Relaxed structures: I4/mcm Ta2B(001) on Fd-3m ZnGa2O4(100)

1 cell of Ta2B(001) on 1 of ZnGa2O4(100), with [100] along [011]; the film is strained by +2.0% and +2.0% in the plane and −1.5% along its normal. The learned potential PET-MAD placed the film on the substrate, for up to three pairs of terminations. DFT then relaxed up to 6 Å on each side of the interface, with the rest of the substrate held and the rest of the film rigid, and the same atoms of each slab alone.

The interface (10 B, 18 Ga, 36 O, 20 Ta and 9 Zn atoms), relaxed in r2SCAN+rVV10:
93
Lattice="5.8848 0 0 0 5.8848 0 0 0 44.8" pbc="T T F"
O 1.332 3.342 7.085
O 4.409 5.254 7.473
Ga 5.814 4.226 7.557
Zn 2.412 2.984 8.553
Ga 4.343 5.882 9.274
O 5.83 1.241 9.403
O 2.846 1.336 9.491
O 0.041 4.487 9.489
O 2.821 4.586 9.629
Ga 1.335 0.024 9.719
Zn 5.871 2.815 10.556
O 4.246 0.009 11.435
O 1.597 0.03 11.597
Ga 2.969 1.47 11.586
Ga 2.954 4.426 11.587
O 1.618 2.926 11.671
O 4.271 2.94 11.671
Zn 5.804 0 12.631
O 2.942 1.605 13.566
O 2.942 4.279 13.566
Ga 1.471 2.942 13.661
Ga 4.414 2.942 13.661
O 0 1.605 13.756
O 0 4.279 13.756
Zn 2.942 0 14.701
O 1.337 2.942 15.647
O 4.548 2.942 15.647
Ga 0 1.471 15.742
Ga 0 4.414 15.742
O 1.337 0 15.836
O 4.548 0 15.836
Zn 2.942 2.942 16.782
O 0 1.337 17.727
O 0 4.548 17.727
Ga 1.471 0 17.822
Ga 4.414 0 17.822
O 2.942 1.337 17.917
O 2.942 4.548 17.917
Zn 0 2.942 18.862
O 1.605 0 19.808
O 4.279 0 19.808
Ga 2.942 1.471 19.903
Ga 2.942 4.414 19.903
O 1.605 2.942 19.998
O 4.279 2.942 19.998
Zn 0.002 0.001 20.957
O 2.946 1.644 21.867
O 2.939 4.245 21.867
Ga 1.443 2.926 22.003
Ga 4.443 2.958 21.995
O 5.869 1.594 22.105
O 0.017 4.288 22.101
Zn 2.954 0.004 22.796
O 1.313 2.911 23.995
O 4.562 2.966 23.975
O 1.38 0.03 24.109
Ga 0.057 4.435 24.148
O 4.514 5.841 24.126
Ga 5.826 1.459 24.16
Zn 2.968 2.884 25.189
Ga 2.922 5.75 25.414
O 5.393 1.553 26.207
O 0.445 4.503 26.214
Ta 3.359 1.383 27.534
Ta 5.431 3.251 27.539
Ta 2.399 4.162 27.501
Ta 0.406 0.336 27.556
B 4.338 5.225 28.618
B 1.409 2.273 28.688
Ta 2.397 0.331 29.926
Ta 5.331 1.323 29.931
Ta 3.364 3.286 29.932
Ta 0.426 4.269 29.932
B 1.417 2.287 31.101
B 4.354 5.231 31.134
Ta 0.438 0.323 32.311
Ta 3.381 1.316 32.325
Ta 5.33 3.26 32.312
Ta 2.386 4.264 32.333
B 1.413 2.287 33.492
B 4.357 5.23 33.494
Ta 2.397 0.328 34.712
Ta 5.338 1.307 34.712
Ta 3.372 3.272 34.711
Ta 0.43 4.249 34.712
B 1.415 2.289 35.915
B 4.356 5.229 35.913
Ta 0.414 0.347 37.113
Ta 3.357 1.292 37.113
Ta 5.361 3.293 37.118
Ta 2.416 4.23 37.116
B 1.417 2.286 37.731
B 4.357 5.233 37.728

The strained slab of I4/mcm Ta2B(001) alone (10 B and 20 Ta atoms), relaxed in r2SCAN+rVV10:
30
Lattice="5.8848 0 0 0 5.8848 0 0 0 24" pbc="T T F"
Ta 0.411 0.32 6.903
Ta 3.397 1.329 6.902
Ta 5.286 3.305 6.903
Ta 2.388 4.315 6.903
B 1.399 2.317 7.97
B 4.342 5.26 8.079
Ta 2.384 0.376 9.259
Ta 5.343 1.333 9.26
Ta 3.34 3.301 9.259
Ta 0.415 4.258 9.259
B 4.342 5.26 10.387
B 1.399 2.317 10.469
Ta 0.423 0.342 11.659
Ta 3.374 1.341 11.659
Ta 5.309 3.293 11.658
Ta 2.375 4.292 11.658
B 1.399 2.316 12.834
B 4.343 5.259 12.835
Ta 2.382 0.357 14.053
Ta 5.324 1.336 14.053
Ta 3.357 3.3 14.053
Ta 0.416 4.278 14.053
B 1.401 2.318 15.257
B 4.342 5.258 15.255
Ta 0.4 0.376 16.455
Ta 3.342 1.321 16.454
Ta 5.347 3.322 16.46
Ta 2.402 4.259 16.458
B 1.403 2.315 17.072
B 4.343 5.262 17.069

The interface (10 B, 18 Ga, 36 O, 20 Ta and 9 Zn atoms), relaxed in r2SCAN+rVV10:
93
Lattice="5.8848 0 0 0 5.8848 0 0 0 44.8" pbc="T T F"
O 1.332 3.342 7.093
O 4.409 5.254 7.481
Ga 5.814 4.226 7.565
Zn 2.412 2.984 8.561
Ga 4.343 5.882 9.282
O 5.83 1.241 9.411
O 2.846 1.336 9.499
O 0.041 4.487 9.497
O 2.821 4.586 9.637
Ga 1.335 0.024 9.727
Zn 5.871 2.815 10.564
O 4.246 0.009 11.443
O 1.597 0.03 11.605
Ga 2.969 1.47 11.594
Ga 2.954 4.426 11.595
O 1.618 2.926 11.679
O 4.271 2.94 11.679
Zn 5.804 0 12.639
O 2.942 1.605 13.574
O 2.942 4.279 13.574
Ga 1.471 2.942 13.669
Ga 4.414 2.942 13.669
O 0 1.605 13.764
O 0 4.279 13.764
Zn 2.942 0 14.709
Ga 0 1.471 15.75
O 1.337 2.942 15.655
O 4.548 2.942 15.655
Ga 0 4.414 15.75
O 1.337 0 15.845
O 4.548 0 15.845
Zn 2.942 2.942 16.79
O 0 1.337 17.735
O 0 4.548 17.735
Ga 1.471 0 17.83
Ga 4.414 0 17.83
O 2.942 1.337 17.925
O 2.942 4.548 17.925
Zn 0 2.942 18.87
O 1.605 0 19.816
O 4.279 0 19.816
Ga 2.942 1.471 19.911
Ga 2.942 4.414 19.911
O 1.605 2.942 20.006
O 4.279 2.942 20.006
Zn 0.001 0.009 20.967
O 2.939 1.642 21.877
O 2.939 4.241 21.869
Ga 1.434 2.947 22.003
Ga 4.443 2.943 22
O 5.881 1.593 22.133
O 5.875 4.301 22.114
Zn 2.96 5.877 22.803
O 1.311 2.967 23.977
O 4.556 2.967 23.976
O 1.393 5.863 24.124
O 4.468 0.014 24.167
Ga 5.882 1.466 24.209
Ga 5.866 4.448 24.175
Zn 2.933 2.839 25.076
Ga 2.853 0.193 25.445
O 0.045 1.47 26.151
O 0.031 4.493 26.205
B 3.327 3.816 26.866
Ta 2.385 1.822 27.519
Ta 5.311 2.816 27.473
Ta 4.547 5.709 27.477
Ta 1.499 4.816 27.586
B 3.389 3.788 28.654
B 0.481 0.828 28.919
Ta 4.356 1.868 29.916
Ta 1.458 2.848 29.931
Ta 5.317 4.733 29.913
Ta 2.473 5.723 29.972
B 0.464 0.846 30.932
B 3.401 3.781 31.244
Ta 2.421 1.824 32.328
Ta 5.363 2.808 32.329
Ta 1.438 4.767 32.328
Ta 4.38 5.751 32.327
B 3.401 3.786 33.467
B 0.46 0.844 33.571
Ta 4.389 1.839 34.732
Ta 1.456 2.802 34.73
Ta 5.348 4.775 34.73
Ta 2.414 5.735 34.73
B 0.461 0.844 35.892
B 3.404 3.789 35.947
Ta 2.423 1.845 37.103
Ta 5.345 2.81 37.103
Ta 1.459 4.77 37.103
Ta 4.385 5.73 37.104
B 3.404 3.788 37.736

The strained slab of I4/mcm Ta2B(001) alone (10 B and 20 Ta atoms), relaxed in r2SCAN+rVV10:
30
Lattice="5.8848 0 0 0 5.8848 0 0 0 24" pbc="T T F"
B 3.382 3.788 6.573
Ta 2.398 1.84 7.226
Ta 5.331 2.805 7.226
Ta 1.434 4.771 7.225
Ta 4.364 5.737 7.226
B 3.381 3.788 8.371
B 0.439 0.846 8.511
Ta 4.345 1.848 9.61
Ta 1.441 2.825 9.611
Ta 5.322 4.751 9.611
Ta 2.418 5.729 9.611
B 0.439 0.846 10.67
B 3.381 3.788 10.879
Ta 2.401 1.825 12.003
Ta 5.344 2.809 12.004
Ta 1.418 4.768 12.004
Ta 4.361 5.752 12.003
B 3.382 3.787 13.142
B 0.441 0.845 13.246
Ta 4.369 1.84 14.407
Ta 1.436 2.803 14.405
Ta 5.328 4.776 14.405
Ta 2.395 5.736 14.405
B 0.441 0.845 15.567
B 3.385 3.79 15.623
Ta 2.403 1.846 16.778
Ta 5.325 2.811 16.778
Ta 1.439 4.771 16.778
Ta 4.365 5.731 16.78
B 3.385 3.789 17.411

The interface (10 B, 18 Ga, 36 O, 20 Ta and 9 Zn atoms), relaxed in r2SCAN+rVV10:
93
Lattice="5.8848 0 0 0 5.8848 0 0 0 44.8" pbc="T T F"
O 1.43 2.676 6.958
O 4.224 3.878 6.978
Ga 5.842 3.439 7.321
Zn 2.922 2.997 8.014
O 5.827 1.24 9.116
O 0.058 4.543 9.067
O 2.95 1.308 9.24
Ga 1.42 0.058 9.319
O 2.896 4.616 9.322
Ga 4.431 5.833 9.264
Zn 0.006 2.873 10.245
O 4.273 5.873 11.224
O 1.605 0.027 11.252
Ga 2.963 1.48 11.277
Ga 2.927 4.418 11.295
O 1.61 2.937 11.374
O 4.279 2.945 11.371
Zn 5.872 0.001 12.36
O 2.942 1.605 13.272
O 2.942 4.279 13.272
Ga 1.471 2.942 13.367
Ga 4.414 2.942 13.367
O 0 1.605 13.462
O 0 4.279 13.462
Zn 2.942 0 14.407
Ga 0 1.471 15.447
O 1.337 2.942 15.352
O 4.548 2.942 15.352
Ga 0 4.414 15.447
O 1.337 0 15.542
O 4.548 0 15.542
Zn 2.942 2.942 16.488
O 0 1.337 17.433
O 0 4.548 17.433
Ga 1.471 0 17.528
Ga 4.414 0 17.528
O 2.942 1.337 17.623
O 2.942 4.548 17.623
Zn 0 2.942 18.568
O 1.605 0 19.514
O 4.279 0 19.514
Ga 2.942 1.471 19.608
Ga 2.942 4.414 19.608
O 1.605 2.942 19.703
O 4.279 2.942 19.703
Zn 0.006 0.075 20.616
O 2.946 1.614 21.633
O 2.971 4.26 21.643
O 5.85 1.678 21.651
Ga 1.422 2.86 21.689
Ga 4.447 2.928 21.674
O 0.039 4.33 21.741
Zn 3.267 0.045 22.707
Ga 0.095 4.63 23.588
O 1.155 2.907 23.728
O 4.889 0.216 23.842
O 4.498 3.194 23.779
O 1.862 5.435 24.096
Zn 2.783 3.606 24.453
Ga 5.583 1.849 24.645
Ga 1.516 0.224 25.787
O 3.759 0.648 26.416
O 2.597 3.71 26.419
Ta 5.747 1.122 27.469
Ta 2.856 1.974 27.643
Ta 0.771 3.912 27.613
Ta 3.82 4.859 27.666
B 1.814 -0.001 28.828
B 4.739 2.944 28.757
Ta 3.771 0.982 30.012
Ta 0.789 1.97 29.98
Ta 2.782 3.895 30.019
Ta 5.718 4.889 29.989
B 1.802 0.008 31.113
B 4.754 2.95 31.209
Ta 5.731 0.973 32.412
Ta 2.782 1.974 32.392
Ta 0.842 3.931 32.391
Ta 3.772 4.92 32.385
B 1.812 0.008 33.567
B 4.756 2.95 33.569
Ta 3.771 0.992 34.786
Ta 0.83 1.969 34.787
Ta 2.796 3.933 34.786
Ta 5.738 4.912 34.786
B 1.815 0.01 35.99
B 4.756 2.95 35.988
Ta 5.76 1.013 37.193
Ta 2.816 1.95 37.191
Ta 0.813 3.952 37.188
Ta 3.756 4.897 37.187
B 1.817 0.006 37.805
B 4.756 2.954 37.802
